Relaxed crystal structures

TmB12C2 (Imma), relaxed in r2SCAN:
{"group": "Imma", "cell": {"a": 5.598, "b": 9.977, "c": 8.004}, "sites": [["B", "16j", 0.164, 0.0596, 0.1599], ["B", "8h", 0, 0.903, 0.1769], ["B", "16j", 0.261, 0.9147, 0.0537], ["B", "8h", 0, 0.1673, 0.0285], ["C", "8h", 0.5, 0.8379, 0.1351], ["Tm", "4e", 0, 0.25, 0.3553]]}

TmB18C3 (Imma), relaxed in r2SCAN:
{"group": "Imma", "cell": {"a": 16.717, "b": 9.938, "c": 7.954}, "sites": [["B", "16j", 0.0533, 0.0593, 0.1627], ["B", "16j", 0.3884, 0.0583, 0.1587], ["B", "16j", 0.7209, 0.0597, 0.1593], ["B", "8h", 0, 0.9027, 0.181], ["B", "16j", 0.3339, 0.9043, 0.1778], ["B", "16j", 0.086, 0.916, 0.0523], ["B", "16j", 0.4226, 0.9128, 0.0502], ["B", "16j", 0.7533, 0.9139, 0.0515], ["B", "8h", 0, 0.1668, 0.0272], ["B", "16j", 0.3343, 0.1667, 0.0259], ["C", "8h", 0.5, 0.8351, 0.1307], ["C", "16j", 0.1665, 0.8381, 0.132], ["Tm", "8i", 0.344, 0.25, 0.3523]]}

TmB18C3 (C2/c), relaxed in r2SCAN:
{"group": "C2/c", "cell": {"a": 11.393, "b": 7.958, "c": 14.927, "beta": 102.43}, "sites": [["B", "8f", 0.0936, 0.1585, 0.0348], ["B", "8f", 0.4264, 0.1612, 0.3672], ["B", "8f", 0.7612, 0.1607, 0.7012], ["B", "8f", 0.9848, 0.1596, 0.9253], ["B", "8f", 0.3182, 0.1603, 0.26], ["B", "8f", 0.6529, 0.1605, 0.5926], ["B", "8f", 0.9371, 0.1777, 0.0326], ["B", "8f", 0.2689, 0.1778, 0.3646], ["B", "8f", 0.6019, 0.1809, 0.699], ["B", "8f", 0.0298, 0.0494, 0.1187], ["B", "8f", 0.3626, 0.0513, 0.4484], ["B", "8f", 0.6979, 0.0534, 0.7806], ["B", "8f", 0.8568, 0.0521, 0.9414], ["B", "8f", 0.1855, 0.0492, 0.2741], ["B", "8f", 0.5244, 0.0529, 0.6085], ["B", "8f", 0.1103, 0.0261, 0.9439], ["B", "8f", 0.4443, 0.0259, 0.2778], ["B", "8f", 0.7789, 0.0267, 0.6116], ["C", "8f", 0.0571, 0.1302, 0.2216], ["C", "8f", 0.3921, 0.1324, 0.5539], ["C", "8f", 0.7252, 0.1328, 0.8874], ["Tm", "8f", 0.1571, 0.3541, 0.9067]]}

TmB13C (Ima2), relaxed in r2SCAN:
{"group": "Ima2", "cell": {"a": 5.685, "b": 8.086, "c": 10.117}, "sites": [["B", "8c", 0.41, 0.9114, 0.06], ["B", "8c", 0.4117, 0.9077, 0.4417], ["B", "4b", 0.25, 0.9314, 0.9056], ["B", "4b", 0.25, 0.9213, 0.5948], ["B", "8c", 0.5092, 0.8041, 0.9182], ["B", "8c", 0.5045, 0.7963, 0.5843], ["B", "4b", 0.25, 0.779, 0.1666], ["B", "4b", 0.25, 0.7736, 0.3334], ["C", "4b", 0.25, 0.1191, 0.8465], ["B", "4b", 0.25, 0.1112, 0.6665], ["Tm", "4b", 0.25, 0.1221, 0.2459]]}

Tm2B31C4 (P-3m1), relaxed in r2SCAN:
{"group": "P-3m1", "cell": {"a": 5.611, "c": 10.787}, "sites": [["Tm", "2d", "1/3", "2/3", 0.4355], ["B", "6i", 0.4943, 0.5057, 0.2155], ["B", "6i", 0.5584, 0.4416, 0.0605], ["B", "6i", 0.7738, 0.2262, 0.3162], ["B", "6i", 0.8375, 0.1625, 0.1598], ["B", "6i", 0.8948, 0.1052, 0.433], ["B", "1a", 0, 0, 0], ["C", "2c", 0, 0, 0.1333], ["C", "2d", "1/3", "2/3", 0.2255]]}

Tm3B49C7 (P1), relaxed in r2SCAN:
{"group": "P1", "cell": {"a": 6.978, "b": 6.983, "c": 11.447, "alpha": 115.34, "beta": 115.3, "gamma": 69.81}, "sites": [["Tm", "1a", 0.492, 0.7542, 0.8781], ["Tm", "1a", 0.5391, 0.2473, 0.1434], ["Tm", "1a", 0.0034, 0.7127, 0.6073], ["B", "1a", 0.723, 0.445, 0.9164], ["C", "1a", 0.8037, 0.5417, 0.8269], ["C", "1a", 0.2133, 0.9511, 0.4179], ["C", "1a", 0.2991, 0.0374, 0.3329], ["C", "1a", 0.1994, 0.4631, 0.1695], ["C", "1a", 0.2888, 0.5508, 0.0808], ["C", "1a", 0.6991, 0.9622, 0.6692], ["C", "1a", 0.7858, 0.052, 0.5812], ["B", "1a", 0.2735, 0.9517, 0.0538], ["B", "1a", 0.7324, 0.0479, 0.9488], ["B", "1a", 0.1111, 0.7874, 0.8882], ["B", "1a", 0.8956, 0.2108, 0.1123], ["B", "1a", 0.1334, 0.7737, 0.0489], ["B", "1a", 0.8768, 0.2193, 0.953], ["B", "1a", 0.1408, 0.038, 0.1783], ["B", "1a", 0.8641, 0.9626, 0.8273], ["B", "1a", 0.1236, 0.2229, 0.0892], ["B", "1a", 0.8829, 0.775, 0.911], ["B", "1a", 0.1131, 0.0552, 0.9174], ["B", "1a", 0.8932, 0.9423, 0.0843], ["B", "1a", 0.7705, 0.4476, 0.549], ["B", "1a", 0.2285, 0.549, 0.4482], ["B", "1a", 0.6084, 0.2881, 0.3906], ["B", "1a", 0.3902, 0.7113, 0.6098], ["B", "1a", 0.6289, 0.2739, 0.547], ["B", "1a", 0.3683, 0.729, 0.4511], ["B", "1a", 0.6405, 0.5375, 0.6708], ["B", "1a", 0.359, 0.4654, 0.3292], ["B", "1a", 0.6181, 0.7237, 0.586], ["B", "1a", 0.372, 0.2735, 0.4115], ["B", "1a", 0.6091, 0.557, 0.4161], ["B", "1a", 0.3895, 0.4425, 0.5828], ["B", "1a", 0.1995, 0.5167, 0.799], ["B", "1a", 0.2967, 0.9791, 0.6973], ["B", "1a", 0.0364, 0.355, 0.6357], ["B", "1a", 0.4608, 0.1411, 0.8609], ["B", "1a", 0.0221, 0.3817, 0.7965], ["B", "1a", 0.4748, 0.118, 0.7012], ["B", "1a", 0.285, 0.3875, 0.9221], ["B", "1a", 0.2104, 0.1096, 0.5716], ["B", "1a", 0.4679, 0.3698, 0.8347], ["B", "1a", 0.024, 0.1292, 0.6615], ["B", "1a", 0.3043, 0.3565, 0.6641], ["B", "1a", 0.1913, 0.1405, 0.8331], ["B", "1a", 0.7026, 0.0242, 0.304], ["B", "1a", 0.8031, 0.4796, 0.2], ["B", "1a", 0.5417, 0.8619, 0.1432], ["B", "1a", 0.9632, 0.6422, 0.3607], ["B", "1a", 0.5217, 0.8828, 0.2999], ["B", "1a", 0.9772, 0.6212, 0.2039], ["B", "1a", 0.7851, 0.8922, 0.4217], ["B", "1a", 0.7142, 0.6176, 0.0817], ["B", "1a", 0.9781, 0.8787, 0.34], ["B", "1a", 0.5282, 0.6325, 0.1642], ["B", "1a", 0.8093, 0.8631, 0.1698], ["B", "1a", 0.6941, 0.6411, 0.3341]]}

TmB12C2 (Immm), relaxed in r2SCAN:
{"group": "Immm", "cell": {"a": 4.345, "b": 6.134, "c": 8.507}, "sites": [["Tm", "2a", 0, 0, 0], ["B", "8l", 0, 0.2559, 0.393], ["B", "8m", 0.1995, 0, 0.3172], ["B", "8n", 0.1942, 0.3621, 0], ["C", "4j", 0.5, 0, 0.1989]]}

TmB18C3 (Imm2), relaxed in r2SCAN:
{"group": "Imm2", "cell": {"a": 4.377, "b": 17.624, "c": 8.732}, "sites": [["Tm", "4d", 0, 0.3325, 0.572], ["B", "8e", 0.302, 0.048, -0.0058], ["B", "8e", 0.3093, 0.3895, 0.0032], ["B", "8e", 0.3022, 0.2882, 0.0001], ["B", "4d", 0, 0.084, 0.1069], ["B", "4d", 0, 0.4235, 0.109], ["B", "4d", 0, 0.2507, 0.1101], ["B", "4d", 0, 0.0865, 0.8869], ["B", "4d", 0, 0.4245, 0.8963], ["B", "4d", 0, 0.247, 0.8927], ["B", "4c", 0.2051, 0, 0.1743], ["B", "8e", 0.204, 0.3366, 0.1747], ["B", "4c", 0.2038, 0, 0.8206], ["B", "8e", 0.2078, 0.3369, 0.836], ["C", "2b", 0, 0.5, 0.2086], ["C", "4d", 0, 0.1662, 0.2065], ["C", "2b", 0, 0.5, 0.7901], ["C", "4d", 0, 0.167, 0.7937]]}
